Relaxed structures: amorphous Hf76Ti19Al5 oxide

A learned potential made each cell by melting and quenching, and DFT then relaxed it at 0 K.

A cell of the glass, with its volume free (Al2Hf25O65Ti6), relaxed in r2SCAN+rVV10:
98
Lattice="10.5818 0 0 0 10.5818 0 0 0 10.5818" pbc="T T T"
Hf 5.748 4.025 0.007
Hf 10.144 5.927 0.016
Hf 1.268 2.948 0.115
Ti 4.057 8.386 0.211
O 7.536 2.482 0.318
Ti 9.479 8.742 0.407
O 8.995 4.413 0.542
O 8.107 9.911 0.511
O 8.496 7.075 0.728
O 0.139 10.168 0.704
Hf 4.038 1.5 1.058
O 0.974 4.825 1.076
O 0.317 7.596 1.229
O 5.655 8.249 1.221
O 3.588 9.924 1.239
O 5.87 0.578 1.275
O 10.39 2.332 1.483
O 6.555 5.068 1.65
O 3.139 7.486 1.616
O 5.011 3.117 1.688
Hf 1.652 9.075 1.669
O 2.388 2.629 1.965
Al 10.245 0.641 2.096
Hf 7.055 6.978 2.077
Hf 8.609 3.194 2.192
Hf 5.392 9.876 2.738
O 1.269 0.377 2.828
O 8.786 1.231 2.934
O 3.978 0.776 3.012
Hf 1.402 4.313 3.037
O 3.474 4.94 3.033
O 9.726 9.394 3.057
Hf 5.372 4.315 3.323
O 7.046 8.737 3.392
O 9.864 4.356 3.455
Hf 3.399 6.91 3.565
Ti 2.521 1.519 3.676
O 7.164 3.26 3.71
O 8.117 6.418 3.683
O 5.499 6.461 3.713
O 1.816 8.538 3.712
O 6.295 0.541 4.113
O 1.577 5.991 4.066
O 4.322 8.814 4.073
Hf 8.161 10.355 4.243
O 4.441 2.7 4.402
Ti 0.156 8.857 4.51
O 1.911 3.054 4.609
Al 9.298 5.54 4.796
O 10.131 7.245 5.02
O 2.401 0.408 5.222
Hf 6.918 7.334 5.168
Hf 6.411 2.26 5.385
O 10.075 10.402 5.428
O 5.571 4.377 5.544
O 3.276 7.142 5.667
Hf 3.247 9.193 5.739
O 7.898 1.016 5.907
O 7.9 8.957 5.875
O 7.899 5.752 6.005
Hf 1.312 6.518 6.047
O 10.484 5.026 6.096
Hf 3.686 3.423 6.152
O 1.254 8.653 6.312
Hf 0.965 0.792 6.673
O 10.354 2.302 6.711
O 2.346 4.851 6.778
O 4.911 9.552 6.775
O 4.911 1.868 6.862
O 7.443 3.334 7.022
O 6.04 7.057 7.031
Ti 6.593 4.885 7.17
Hf 8.552 10.404 7.34
O 2.368 2.264 7.386
Hf 0.626 3.85 7.615
O 4.675 4.49 7.78
O 2.53 10.212 7.775
O 10.44 10.299 8.045
O 1.681 6.856 8.137
Ti 5.642 8.562 8.062
Hf 3.868 1.067 8.434
Hf 1.162 8.754 8.545
O 7.235 9.411 8.544
O 8.031 1.303 8.661
Hf 3.331 5.624 8.706
O 9.863 4.97 8.78
O 7.008 4.707 9.108
O 4.373 7.539 9.084
O 10.491 2.567 9.295
Hf 8.553 3.269 9.256
O 1.93 4.28 9.276
O 10.026 7.986 9.402
O 4.95 10.096 9.439
O 5.141 2.112 9.795
Hf 6.817 0.469 10.097
O 2.656 1.545 10.092
O 2.221 8.735 10.192
O 4.227 5.206 10.415

A cell of the glass, with its volume free (Al2Hf25O65Ti6), relaxed in r2SCAN+rVV10:
98
Lattice="10.5003 0 0 0 10.5003 0 0 0 10.5003" pbc="T T T"
O 9.406 0.257 0.029
O 6.926 5.899 0.36
Ti 6.481 7.649 0.384
O 3.478 1.669 0.598
Hf 3.829 3.831 0.584
O 10.044 8.247 0.588
O 0.557 2.326 0.688
O 1.983 6.967 0.731
O 7.16 1.697 0.881
Al 8.276 4.898 0.901
O 4.79 7.858 1.018
Ti 0.408 0.592 1.308
O 9.647 5.95 1.294
Hf 7.8 10.328 1.283
O 1.957 4.378 1.444
O 5.471 10.468 1.821
O 7.303 8.352 1.992
O 2.007 0.004 2.195
O 4.942 2.9 2.178
O 7.965 3.955 2.33
O 4.198 5.202 2.32
O 9.673 9.868 2.43
Hf 3.873 1.062 2.52
Hf 2.464 6.176 2.526
Hf 9.453 7.758 2.529
Hf 5.191 8.775 2.825
Hf 1.01 3.361 2.883
O 10.405 1.671 2.956
Hf 6.789 2.358 2.985
O 7.583 0.516 3.175
O 0.843 7.556 3.187
O 3.571 7.637 3.418
O 2.689 2.468 3.462
O 8.406 6.406 3.636
Hf 1.999 9.16 3.758
O 3.862 10.008 3.864
Hf 4.171 3.956 3.958
O 2.094 4.861 4.038
Ti 8.281 4.716 4.058
Hf 9.32 0.553 4.29
O 5.237 1.663 4.27
O 6.276 4.172 4.26
O 10.181 4.289 4.255
O 8.245 2.516 4.503
O 6.028 8.415 4.537
O 8.77 9.066 4.778
O 0.911 10.436 4.79
O 4.398 5.707 5.218
O 2.445 8.299 5.576
Hf 4.443 7.615 5.778
Ti 7.255 9.24 5.758
O 7.268 0.57 5.955
O 4.338 3.239 5.973
Ti 0.51 4.662 5.982
O 8.106 4.806 5.966
O 9.868 1.328 6.112
O 1.58 3.023 6.133
Hf 5.282 1.329 6.321
Hf 5.998 4.834 6.319
O 10.232 6.506 6.329
O 6.404 6.881 6.41
Hf 1.267 0.919 6.558
Hf 8.471 2.694 6.558
O 5.234 9.61 6.588
O 1.914 5.462 6.957
O 6.514 2.866 7.096
Hf 1.401 7.553 7.082
O 3.304 1.097 7.238
O 10.012 3.877 7.335
Hf 8.333 6.645 7.337
Hf 3.065 3.865 7.405
O 0.659 9.523 7.449
O 7.735 8.725 7.497
O 3.488 7.477 7.654
O 4.692 4.966 7.834
O 7.205 5.293 8.271
O 0.974 1.539 8.487
O 8.678 1.948 8.454
Hf 5.797 9.433 8.524
O 5.822 0.936 8.594
O 9.508 7.285 8.873
O 1.415 7.762 9.112
O 2.966 3.111 9.221
O 5.625 7.408 9.172
Al 5.689 5.429 9.293
Hf 10.296 9.312 9.346
Hf 2.83 0.919 9.37
Hf 10.294 3.03 9.36
O 3.938 9.598 9.403
Hf 6.995 2.388 9.513
O 0.496 4.919 9.584
Hf 3.419 7.554 9.763
O 5.651 3.74 10.031
O 4.018 5.653 10.121
O 7.096 9.308 10.127
O 8.566 3.696 10.198
Ti 0.307 6.539 10.304
O 1.377 10.254 10.255

A cell of the glass, with its volume free (Al2Hf25O65Ti6), relaxed in r2SCAN+rVV10:
98
Lattice="10.5127 0 0 0 10.5127 0 0 0 10.5127" pbc="T T T"
Hf 2.805 4.026 0.028
Hf 2.72 7.413 0.235
O 9.171 5.526 0.312
O 10.458 0.73 0.518
O 1.816 9.315 0.5
Hf 5.206 10.147 0.627
O 3.92 5.609 0.933
O 6.64 4.566 1.023
Hf 2.064 0.676 1.118
O 4.656 8.238 1.312
O 5.673 1.603 1.412
O 8.771 2.865 1.43
Hf 5.675 6.462 1.499
O 3.086 2.608 1.66
Hf 10.126 4.376 1.716
Al 8.987 8.418 1.746
O 6.774 9.715 1.816
O 1.547 5.216 2.175
O 0.013 7.694 2.169
Hf 6.77 3.033 2.294
O 3.762 10.493 2.27
O 7.76 7.271 2.352
Hf 9.762 1.207 2.458
Al 4.403 1.684 2.741
O 2.717 7.719 2.75
O 9.013 9.901 2.689
O 0.566 2.898 2.809
O 1.146 0.515 2.979
O 4.902 3.451 3.214
Ti 1.156 6.831 3.173
O 9.538 5.425 3.296
O 7.848 1.579 3.402
Hf 2.563 3.767 3.358
O 5.96 5.94 3.418
Ti 3.975 8.938 3.411
Ti 7.112 10.17 3.48
Ti 7.901 6.041 3.7
O 5.555 0.789 3.929
O 5.758 8.714 4.042
O 3.203 1.818 4.113
O 7.333 4.03 4.093
O 3.333 5.288 4.396
O 9.79 1.409 4.829
Hf 1.333 1.389 4.873
O 0.995 6.721 4.945
Hf 5.259 4.813 5.029
O 3.305 9.392 4.983
O 8.058 9.489 5.019
Ti 8.292 2.579 5.138
O 1.614 3.522 5.159
O 8.066 6.71 5.43
O 0.652 10.032 5.474
Hf 4.525 1.004 5.661
O 9.432 3.773 5.696
O 5.238 2.895 5.89
O 5.253 6.702 5.878
Hf 6.56 8.309 5.96
Hf 1.991 5.367 6.106
O 2.656 0.815 6.434
Hf 9.368 10.274 6.419
O 7.882 1.403 6.516
O 5.686 10.092 6.509
Hf 1.89 9.073 6.718
O 6.891 4.509 6.778
Hf 8.75 5.27 6.768
O 3.876 4.789 6.889
O 2.678 7.21 6.94
O 0.319 5.472 7.295
O 10.49 8.809 7.539
O 7.88 9.358 7.501
O 4.829 1.438 7.761
O 1.092 2.379 7.756
Ti 5.36 3.483 7.835
Hf 4.451 6.582 7.874
O 6.104 7.712 7.879
Hf 6.713 0.683 8.025
O 9.573 0.589 8.48
Hf 2.857 1.406 8.483
O 8.581 6.441 8.491
O 1.949 10.05 8.474
O 9.139 3.953 8.693
O 6.726 2.699 8.852
O 5.583 5.109 8.868
O 3.786 3.247 9.049
Hf 10.362 2.315 9.211
Hf 7.583 8.171 9.171
Hf 0.118 5.718 9.288
O 3.879 7.901 9.328
O 2.301 5.675 9.475
Hf 0.247 9.475 9.577
O 6.493 9.97 9.602
Hf 7.479 4.862 9.708
O 0.757 7.513 9.827
O 1.753 2.02 10.097
O 3.718 0.537 10.188
O 0.671 4.056 10.432
O 6.757 6.825 10.372
O 9.008 8.783 10.509

A cell of the glass, with its volume free (Hf26O66Ti7), relaxed in r2SCAN+rVV10:
99
Lattice="10.5669 0 0 0 10.5669 0 0 0 10.5669" pbc="T T T"
Ti 0.484 2.968 0.065
O 2.248 6.455 0.138
Hf 6.296 6.758 0.377
Hf 0.539 0.073 0.526
O 9.625 1.688 0.559
O 0.658 8.549 0.576
O 5.099 0.857 0.685
O 2.544 10.374 0.676
O 3.747 3.21 0.882
O 7.766 8.337 1.001
Hf 8.851 5.015 1.127
O 4.75 5.534 1.057
O 9.745 6.817 1.203
Hf 7.748 1.638 1.345
Hf 6.051 9.69 1.371
O 1.441 2.098 1.505
O 0.354 4.467 1.483
Hf 3.421 1.265 1.797
Hf 1.182 6.73 1.89
O 7.316 5.96 2.027
O 2.695 8.013 2.141
O 8.39 3.426 2.301
Ti 4.147 4.226 2.334
O 5.451 7.953 2.319
O 7.692 10.445 2.328
O 10.395 10.364 2.382
Hf 9.017 8.775 2.688
O 2.528 5.086 2.77
O 4.785 10.476 2.925
O 6.436 2.073 2.993
Ti 1.235 3.688 2.979
O 3.769 2.542 3.392
O 5.603 4.585 3.425
O 0.088 7.648 3.492
O 2.34 10.54 3.491
Hf 6.204 6.585 3.677
Hf 3.684 8.833 3.717
Ti 7.176 3.512 3.827
O 7.599 8.024 3.939
O 0.945 2.264 4.137
O 0.26 4.661 4.123
Hf 0.541 0.242 4.32
O 9.274 9.778 4.462
Hf 4.93 1.205 4.679
O 4.658 7.287 4.714
O 7.506 5.389 4.835
O 2.29 7.905 4.895
O 8.577 2.955 5.016
O 6.698 0.195 5.331
O 6.239 2.712 5.385
Ti 0.443 7.814 5.386
O 4.085 10.078 5.456
Hf 10.485 3.356 5.647
Hf 7.814 9.081 5.71
O 10.138 1.316 5.903
O 4.184 4.964 5.932
O 9.268 7.546 6.111
O 0.635 9.506 6.07
Hf 3.229 6.642 6.258
Hf 7.895 1.522 6.363
O 4.02 2.019 6.432
O 1.117 6.368 6.391
Hf 8.084 5.988 6.58
O 6.734 7.586 6.698
Hf 5.201 3.64 6.878
O 1.37 3.547 7.037
O 9.609 4.736 7.031
O 8.594 10.264 7.12
O 1.9 0.737 7.206
O 4.168 8.054 7.309
Hf 3.589 10.086 7.462
O 6.915 4.628 7.578
Hf 10.491 0.397 7.747
O 6.59 2.05 7.904
O 9.173 2.13 7.99
Hf 2.588 2.362 8.21
Hf 0.778 5.321 8.164
O 2.727 5.902 8.184
O 5.654 9.917 8.18
Ti 5.783 8.043 8.307
O 4.229 3.6 8.639
O 2.367 9.116 8.778
O 3.954 0.972 8.923
Hf 7.942 3.517 8.928
O 10.157 6.747 8.88
O 5.144 6.359 9.206
O 7.412 7.716 9.213
Ti 5.849 0.984 9.418
O 0.991 1.509 9.434
O 9.976 9.897 9.455
O 1.78 3.935 9.582
O 9.717 4.079 9.887
Hf 3.642 5.098 9.879
Hf 9.309 8.058 10.009
O 7.554 5.244 10.183
O 7.15 0.078 10.336
O 6.874 2.613 10.35
Hf 2.855 8.467 10.533
O 4.963 8.537 10.451

A cell of the glass, with its volume free (Al2Hf25O65Ti6), relaxed in r2SCAN+rVV10:
98
Lattice="10.5524 0 0 0 10.5524 0 0 0 10.5524" pbc="T T T"
O 0.897 2.105 0.129
O 5.114 6.892 0.099
O 3.213 0.61 0.478
Hf 6.524 8.273 0.577
O 7.151 10.233 0.592
Hf 7.379 3.436 0.669
Hf 4.3 5.143 0.683
O 0.289 7.286 0.722
Al 2.139 9.718 0.684
O 9.161 2.588 0.921
O 3.42 3.257 0.932
O 0.387 10.002 1.025
O 8.391 7.703 1.184
O 5.788 1.707 1.286
O 0.86 4.688 1.319
O 6.045 4.595 1.483
Ti 1.624 6.285 1.519
Hf 10.506 1.307 1.767
O 2.637 8.632 1.965
Hf 3.838 1.689 2.174
Hf 10.058 8.402 2.217
O 3.44 5.664 2.46
O 6.324 8.833 2.51
Hf 6.749 0.28 2.552
O 1.912 1.146 2.72
O 8.867 0.466 2.761
O 8.798 5.29 2.945
O 4.538 0.06 3.084
O 0.6 6.763 3.119
O 10.424 2.541 3.43
O 6.037 6.539 3.362
O 7.028 2.166 3.589
O 0.633 9.505 3.647
Al 4.571 5.607 3.807
Hf 2.911 9.41 3.79
O 8.805 8.254 3.927
Ti 7.32 5.257 3.962
O 3.783 2.485 4.065
Hf 10.43 5.162 4.233
O 5.709 4.291 4.273
Hf 6.755 8.22 4.416
Hf 8.86 1.676 4.542
Hf 1.659 2.125 4.549
O 6.87 10.307 4.542
O 1.704 4.203 4.633
O 4.529 8.377 4.803
O 8.74 4.063 5.049
Hf 5.582 2.433 5.062
O 2.037 8.15 5.229
O 2.445 0.273 5.266
O 3.745 5.818 5.345
Hf 10.336 8.744 5.268
O 7.299 6.344 5.474
O 10.24 6.675 5.537
O 9.144 10.404 5.661
O 10.51 1.992 5.784
O 7.521 2.16 6.212
Ti 3.489 7.598 6.15
O 5.24 0.782 6.274
Hf 2.633 4.487 6.468
O 6.948 8.594 6.524
Hf 7.269 0.044 6.618
O 2.332 2.421 6.555
O 4.597 3.531 6.604
O 0.287 4.598 6.685
Hf 3.405 0.474 7.044
Hf 8.636 4.195 7.061
O 0.367 8.39 7.258
O 2.241 6.316 7.355
Ti 0.329 6.362 7.416
O 3.464 9.065 7.441
Hf 6.819 6.831 7.509
Hf 0.485 2.041 7.689
O 6.756 4.679 7.706
O 4.812 6.955 7.728
O 8.848 6.153 7.756
O 10.009 0.416 8.146
Ti 5.418 3.457 8.275
O 6.979 0.167 8.508
O 1.945 0.766 8.495
O 9.479 3.118 8.489
O 4.402 1.65 8.659
Ti 0.383 9.54 8.73
O 1.566 3.549 8.786
O 0.22 5.772 9.201
O 4.222 4.272 9.262
Hf 3.738 7.781 9.303
O 7.277 7.441 9.355
O 9.608 8.716 9.454
O 6.614 2.683 9.557
O 2.049 8.9 9.688
Hf 2.774 2.314 9.811
Hf 5.804 0.613 9.939
Hf 9.157 6.849 10
O 4.952 9.295 9.965
Hf 10.471 3.91 10.238
O 8.575 4.876 10.463
O 2.724 6.341 10.507

A cell of the glass, with its volume free (Al2Hf25O67Ti7), relaxed in r2SCAN+rVV10:
101
Lattice="10.6789 0 0 0 10.6789 0 0 0 10.6789" pbc="T T T"
O 5.731 0.234 0.137
Hf 5.314 6.754 0.135
O 7.699 2.605 0.454
Hf 4.041 3.527 0.54
O 8.194 0.043 0.579
O 9.338 5.012 0.554
O 2.31 8.784 0.703
Ti 6.753 9.465 0.708
Hf 3.652 10.38 0.7
O 1.566 4.176 0.787
O 4.95 8.64 0.857
O 10.376 2.172 1.003
O 3.852 5.601 1.004
O 10.353 9.011 1.14
Hf 7.446 4.468 1.267
Hf 1.993 6.192 1.451
O 1.78 0.362 1.711
Ti 10.645 3.937 1.71
O 5.672 3.525 1.836
O 6.377 6.172 1.902
Hf 8.526 1.456 1.973
O 3.368 2.774 2.264
O 6.967 9.094 2.483
Hf 1.083 9.242 2.475
O 0.412 5.645 2.616
O 4.29 0.352 2.658
O 8.778 3.439 2.707
O 6.772 1.154 2.93
O 2.232 7.576 2.922
O 0.724 3.068 3.237
Hf 2.109 1.575 3.31
O 8.603 6.77 3.292
Hf 5.088 2.349 3.407
Hf 6.741 7.239 3.55
O 9.417 0.841 3.796
Hf 5.71 10.097 3.834
O 10.368 8.694 3.883
O 4.841 8.279 4.004
O 2.104 10.24 4.078
Ti 10.153 6.404 4.164
O 4.076 5.598 4.251
O 3.351 2.436 4.722
Hf 9.944 2.863 4.688
Hf 3.181 7.27 4.699
O 9.705 4.846 4.803
O 5.995 3.439 4.869
O 7.31 9.027 4.946
Hf 9.167 9.863 4.953
O 5.474 0.886 5.112
O 0.935 1.433 5.179
O 1.186 6.691 5.219
O 6.659 6.146 5.266
Ti 1.674 10.415 5.842
Hf 4.943 4.835 5.88
O 8.399 2.794 5.97
O 9.365 7.184 6.054
O 2.449 8.71 6.111
O 7.933 0.312 6.339
Hf 6.557 2.027 6.367
Hf 2.163 2.687 6.429
O 10.659 9.686 6.391
O 0.216 3.296 6.511
O 2.979 4.517 6.628
O 3.853 6.732 6.746
O 5.147 9.248 6.719
O 2.896 0.652 6.849
Ti 7.757 6.268 6.76
Hf 0.546 7.642 6.842
Ti 6.794 9.754 7.137
O 4.884 2.974 7.256
O 6.22 5.219 7.48
O 7.321 7.819 7.613
Hf 9.293 3.21 7.821
O 5.942 0.715 7.947
Hf 3.655 8.626 7.903
O 8.868 5.271 8.021
O 1.131 5.947 8.016
Ti 2.978 5.655 8.116
O 7.291 2.92 8.295
O 2.155 2.403 8.415
O 1.702 8.406 8.384
Hf 3.986 1.407 8.656
Al 5.805 3.991 8.751
O 7.657 9.923 8.893
O 9.416 1.614 9.017
O 9.816 7.757 8.996
Al 8.154 8.271 9.102
O 0.036 3.763 9.215
O 3.88 4.519 9.229
O 4.096 7.131 9.203
O 3.773 10.138 9.257
Hf 10.296 5.654 9.516
O 0.822 0.027 9.58
Hf 7.279 1.251 9.658
O 5.335 2.564 9.816
Hf 0.729 1.91 9.937
Hf 0.673 8.845 10.117
O 6.351 5.005 10.231
O 7.168 7.819 10.462
O 3.124 1.65 10.566
O 0.976 6.715 10.563
